Relaxed structures: amorphous Co57B34Nb9

A learned potential made each cell by melting and quenching, and DFT then relaxed it at 0 K.

A cell of the glass, with its volume free (34 B, 57 Co and 9 Nb atoms), relaxed in r2SCAN:
100
Lattice="9.8436 0 0 0 9.8436 0 0 0 9.8436" pbc="T T T"
B 1.371 8.579 0.047
Co 0.6 0.517 0.205
Co 6.913 3.649 0.318
Nb 5.431 1.129 0.539
Co 8.066 0.367 0.833
Nb 2.698 6.72 0.756
Co 2.601 1.764 0.908
Nb 7.489 6.033 1.031
Co 5.072 5.223 1.119
B 5.501 7.176 1.143
Co 4.416 8.748 1.12
B 5.295 3.34 1.624
Co 2.862 4.166 1.568
Co 0.653 3.245 1.698
B 9.648 1.439 1.796
Co 0.394 5.86 1.76
Nb 9.484 8.229 1.765
Co 2.127 9.118 1.781
Co 7.87 2.428 2.079
B 8.76 4.362 2.116
B 3.665 0.627 2.234
Co 6.807 8.455 2.281
B 6.857 0.65 2.46
B 1.658 7.454 2.775
B 5.145 9.67 2.792
Co 5.437 1.923 2.942
B 3.306 2.29 2.877
Co 6.727 4.222 3.027
Co 1.475 1.185 3.074
Co 8.676 0.394 3.195
B 0.406 4.581 3.236
Co 2.316 5.711 3.331
Co 4.335 4.081 3.394
Co 8.237 6.336 3.39
Nb 5.056 6.611 3.397
B 0.379 6.661 3.696
Co 9.394 2.73 3.94
Co 1.916 3.424 3.927
Co 3.193 8.165 3.934
B 8.07 8.385 3.939
B 7.238 1.94 4.045
Co 0.678 8.78 3.979
Co 3.875 0.665 4.289
Co 6.401 9.831 4.371
B 7.022 5.465 4.584
B 0.445 0.891 4.809
B 3.616 2.82 4.872
B 2.065 9.701 4.909
B 4.873 8.603 5.034
Co 0.255 5.127 5.073
Co 6.677 7.419 5.179
Co 5.471 2.26 5.314
Co 7.659 3.521 5.374
Co 3.207 4.922 5.355
Co 9.179 7.435 5.388
Co 8.656 9.793 5.377
Co 5.528 4.835 5.602
Co 2.099 1.703 5.71
Nb 1.843 7.072 5.754
B 5.112 0.369 5.913
Co 4.39 6.923 6.134
Co 9.545 2.12 6.394
Co 7.914 5.703 6.401
Co 3.323 9.314 6.426
B 9.284 4.094 6.523
Co 1.62 3.853 6.614
B 6.139 3.346 6.85
Nb 7.228 1.14 6.876
Nb 0.647 9.568 7.022
Co 3.93 3.328 7.082
Co 7.943 8.421 7.154
Co 5.556 8.703 7.164
B 2.805 1.106 7.394
B 6.399 6.872 7.372
B 9.641 7.324 7.355
Co 0.395 5.473 7.75
Co 3.04 5.683 7.727
Co 4.742 1.12 7.84
B 3.494 7.833 7.839
Co 7.92 3.591 7.904
B 0.128 3.47 8.102
Co 5.81 4.924 8.158
Co 1.243 1.859 8.298
Co 1.559 7.468 8.34
B 6.135 2.62 8.518
Co 8.083 6.36 8.575
B 8.631 0.389 8.672
B 3.147 2.006 8.861
B 4.615 9.048 8.9
Co 2.796 9.674 8.943
Co 4.898 6.956 9.023
B 7.411 1.574 9.16
Co 2.06 3.978 9.176
Co 9.331 8.405 9.15
B 3.949 5.092 9.339
Nb 6.821 8.538 9.401
Co 4.475 3.24 9.56
Co 9.166 2.363 9.667
B 0.232 6.553 9.682
Co 9.352 4.603 9.805

A cell of the glass, with its volume free (34 B, 57 Co and 9 Nb atoms), relaxed in r2SCAN:
100
Lattice="9.8232 0 0 0 9.8232 0 0 0 9.8232" pbc="T T T"
B 6.749 0.021 0.008
B 7.435 1.711 0.126
Co 4.59 3.832 0.183
Co 7.037 7.843 0.545
B 2.358 3.696 0.597
B 6.338 5.212 0.615
Co 4.592 6.565 0.643
B 2.804 9.407 0.62
Co 9.305 2.056 0.783
Co 5.564 1.505 0.942
Nb 9.453 7.611 0.863
Co 0.977 0.06 1.024
Co 3.077 1.762 0.982
Co 7.042 3.408 1.309
Co 2.305 7.275 1.265
Co 0.735 5.399 1.357
B 9.071 3.917 1.56
Co 7.944 5.614 1.949
Co 3.109 4.915 1.987
Co 4.221 9.533 2.046
Nb 7.827 0.24 2.064
Co 1.174 3.073 2.103
B 4.472 3.398 2.107
B 5.895 7.595 2.159
B 0.315 1.155 2.541
B 4.202 1.682 2.618
Co 5.597 5.216 2.562
B 2.538 8.629 2.693
B 5.72 0.926 2.887
Co 0.49 8.567 2.913
B 9.417 6.609 2.978
Co 4.071 7.151 2.959
Co 7.781 7.753 3.006
Co 8.675 2.451 3.056
B 7.394 4.083 3.203
Co 2.154 0.696 3.345
Co 1.607 6.386 3.346
B 1.783 4.426 3.5
Co 9.563 4.689 3.586
Co 3.139 2.976 3.691
Co 5.637 3.031 3.675
Co 5.837 8.962 3.806
B 6.011 6.849 3.879
B 3.821 9.017 4.039
Co 7.075 1.244 4.278
Co 3.73 5.159 4.349
B 7.827 9.182 4.341
Co 9.561 0.334 4.391
Co 7.602 5.72 4.372
Co 4.473 1.106 4.629
Co 2.18 8.149 4.647
Nb 0.705 2.6 4.741
Co 9.561 7.181 4.909
Co 7.738 3.388 5.081
B 1.637 0.393 5.253
Co 4.6 7.467 5.276
B 4.287 3.282 5.368
Co 1.337 5.061 5.41
Co 7.082 7.779 5.503
B 5.998 2.577 5.64
B 3.006 6.435 5.75
B 0.729 8.795 5.927
Nb 5.799 5.176 6.101
Co 2.833 1.866 6.238
Co 5.496 9.682 6.302
Nb 7.894 0.623 6.422
B 8.934 2.823 6.469
Co 3.142 4.533 6.748
Nb 3.092 9.009 6.693
Nb 8.85 5.197 6.837
Co 1.434 6.981 6.81
Co 0.502 0.791 6.896
B 7.125 3.02 6.99
B 5.544 7.629 7.046
Co 0.91 3.203 7.145
B 7.264 6.877 7.191
Co 9.094 8.039 7.173
Co 4.885 2.929 7.302
B 4.202 1 7.603
B 1.364 5.018 7.637
Co 3.894 6.71 7.632
B 1.022 8.835 7.788
Co 6.948 8.668 8.048
B 4.539 4.816 8.183
Co 6.32 1.278 8.297
Co 8.634 2.461 8.32
Co 2.748 2.976 8.595
Co 2.309 0.621 8.704
Co 6.575 3.892 8.684
Co 6.093 6.247 8.671
B 8.164 7.026 8.701
Co 0.425 6.333 8.825
B 0.791 1.934 8.915
Co 2.286 7.962 8.983
Nb 8.99 0.022 9.075
B 4.354 1.802 9.141
Nb 4.714 9.044 9.127
Co 2.687 5.383 9.288
Co 0.556 3.924 9.423
Co 8.287 5.146 9.587

A cell of the glass, with its volume free (34 B, 57 Co and 9 Nb atoms), relaxed in r2SCAN:
100
Lattice="9.8453 0 0 0 9.8453 0 0 0 9.8453" pbc="T T T"
B 0.91 1.808 0.181
Co 1.338 7.658 0.254
Co 3.744 7.231 0.46
Co 1.436 3.905 0.592
Co 5.47 5.571 0.627
B 2.629 9.067 0.732
B 8.977 3.914 0.99
Co 5.78 1.9 1.086
Co 3.741 3.43 1.082
Co 6.766 9.357 1.112
Nb 9.573 9.57 1.141
Co 7.679 5.593 1.521
B 1.192 6.075 1.504
B 6.331 7.333 1.507
Co 4.313 9.666 1.529
Co 2.135 1.068 1.57
B 5.886 3.904 1.589
B 7.799 1.153 1.797
Co 3.1 5.488 1.947
Co 9.385 7.211 1.917
Co 0.018 2.295 1.986
B 3.98 1.699 2.088
Co 7.572 3.048 2.264
Co 9.804 4.722 2.592
B 5.579 8.612 2.565
Co 4.813 6.822 2.806
Nb 2.126 8.231 2.837
Co 2.131 3.336 2.872
B 0.946 0.467 3.141
Co 4.892 3.191 3.241
B 1.582 5.612 3.204
Co 6.328 5.152 3.334
B 9.732 8.748 3.335
Nb 6.069 0.867 3.436
B 8.373 5.825 3.379
Co 8.743 0.739 3.527
Nb 7.463 8.033 3.641
Co 3.152 1.142 3.85
B 4.478 5.125 4.149
Co 0.176 6.791 4.164
Co 4.296 8.734 4.195
Nb 8.456 3.396 4.385
Co 2.989 6.3 4.417
Co 0.888 2.003 4.562
B 1.719 0.031 4.796
Co 3.165 3.651 5
Co 0.988 4.577 5.077
B 7.691 0.145 5.17
Co 7.775 5.755 5.258
Co 5.411 6.856 5.328
Co 4.815 1.857 5.391
Co 5.729 4.116 5.423
Co 9.438 8.996 5.361
B 9.074 1.226 5.506
Co 1.738 8.129 5.771
Co 5.901 9.716 5.859
Co 7.098 2.064 6.002
B 2.08 6.137 6.148
B 3.569 7.451 6.08
Co 3.473 9.699 6.163
B 1.662 2.858 6.251
B 9.173 4.775 6.273
B 7.527 4.067 6.533
Co 0.087 6.635 6.453
Co 3.956 5.41 6.622
B 6.303 5.68 6.627
Nb 7.476 7.861 6.592
Co 1.04 0.605 6.72
Co 9.478 2.815 6.711
B 4.979 8.355 6.899
Co 8.335 0.523 7.301
Nb 3.876 3 7.357
B 4.788 0.641 7.453
B 2.148 8.959 7.538
Co 8.107 5.691 7.74
B 2.929 0.795 7.803
Nb 1.166 4.735 7.824
B 7.707 2.826 7.922
Co 6.002 4.353 7.975
Co 2.544 6.994 7.957
Co 1.706 2.372 8.241
Co 5.417 6.811 8.191
Nb 9.708 8.332 8.264
Co 6.388 9.211 8.331
Co 6 1.879 8.371
B 9.797 1.06 8.622
Co 3.924 8.945 8.697
Co 3.643 4.959 9.046
Co 1.659 0.116 9.184
Co 9.396 3.02 9.154
B 7.116 5.604 9.358
Co 3.768 1.492 9.519
B 5.115 3.345 9.501
Co 7.904 1.117 9.571
B 5.414 0.345 9.692
Co 7.654 7.462 9.671
Co 7.208 3.671 9.812
Co 9.555 5.694 9.804
B 2.048 5.839 9.81
B 5.56 8.137 9.843

A cell of the glass, with its volume free (34 B, 57 Co and 9 Nb atoms), relaxed in r2SCAN:
100
Lattice="9.816 0 0 0 9.816 0 0 0 9.816" pbc="T T T"
B 7.872 2.33 0.291
Nb 2.451 0.599 0.389
B 5.043 4.677 0.371
Co 6.849 0.503 0.545
Co 0.083 2.042 0.609
Co 0.816 4.747 0.584
B 1.981 2.964 0.717
B 2.204 6.45 0.691
B 4.141 6.369 0.698
B 4.815 1.375 0.844
Co 7.512 7.739 0.817
B 6.859 5.025 0.903
Co 6.111 2.926 1.119
Nb 9.39 9.437 1.144
B 1.868 8.216 1.184
Co 0.127 6.988 1.262
Nb 5.141 8.665 1.296
Co 3.179 4.708 1.449
Co 8.526 3.88 1.464
Co 3.388 2.283 1.986
Co 5.457 5.902 2.125
Co 8.258 1.625 2.383
Co 3.296 7.189 2.397
Co 1.016 3.35 2.51
B 6.756 4.348 2.603
Co 5.472 1.027 2.668
Co 1.106 1.075 2.692
Co 7.939 6.009 2.658
B 6.567 7.444 2.784
Co 3.182 9.629 2.763
Co 7.424 9.304 2.874
B 6.685 2.558 2.985
Co 1.137 8.422 3.03
Nb 1.239 5.808 3.231
B 9.164 7.561 3.238
B 3 3.757 3.32
B 3.874 5.368 3.371
Co 5.113 3.532 3.452
B 9.346 9.511 3.683
B 2.85 1.739 3.751
Co 5.219 8.566 3.862
Co 7.843 3.678 4.143
B 4.227 0.588 4.184
B 0.052 3.95 4.212
Co 9.443 1.881 4.361
B 2.318 7.891 4.517
Co 6.08 5.557 4.559
Co 7.472 7.711 4.596
Co 1.778 3.063 4.839
Co 3.756 6.696 4.918
Nb 1.514 0.227 5.094
Nb 6.34 1.39 5.066
Co 3.75 4.349 5.12
Nb 8.755 5.739 5.248
Co 0.254 7.796 5.222
B 5.589 3.657 5.47
B 5.585 7.36 5.489
Co 8.504 9.794 5.497
Co 3.629 1.757 5.712
Co 1.5 5.407 5.702
Co 3.863 9.055 5.754
B 8.336 2.026 6.036
Co 9.734 3.52 6.272
Co 6.388 8.932 6.398
B 8.308 8.096 6.462
B 1.775 2.087 6.642
Co 7.299 3.712 6.552
B 3.36 5.613 6.638
B 4.999 0.566 6.899
Co 6.995 6.464 6.942
Nb 2.131 7.522 7.031
B 0.176 8.962 7.02
Co 0.004 1.192 7.068
Co 2.867 3.738 7.186
Co 5.189 4.86 7.155
Co 5.194 2.574 7.287
Co 4.664 7.126 7.264
Co 2.272 0.237 7.568
B 8.536 5.007 7.563
Co 9.419 6.946 7.567
B 4.094 8.96 7.719
B 3.375 1.875 7.839
Nb 7.165 1.354 8.004
Co 0.846 4.908 7.978
Co 8.499 9.133 8.472
Co 1.481 2.381 8.593
Co 8.93 3.234 8.586
B 7.713 7.305 8.66
Co 6.074 8.588 8.683
Co 3.429 5.566 8.795
B 0.402 0.572 8.882
Co 4.6 0.615 8.887
Co 6.65 4.031 8.858
Co 1.028 8.445 9.11
B 2.26 4.075 9.182
B 0.688 6.45 9.226
Co 5.878 6.33 9.342
Co 3.464 7.927 9.424
Co 3.999 3.019 9.471
Co 8.493 5.66 9.516
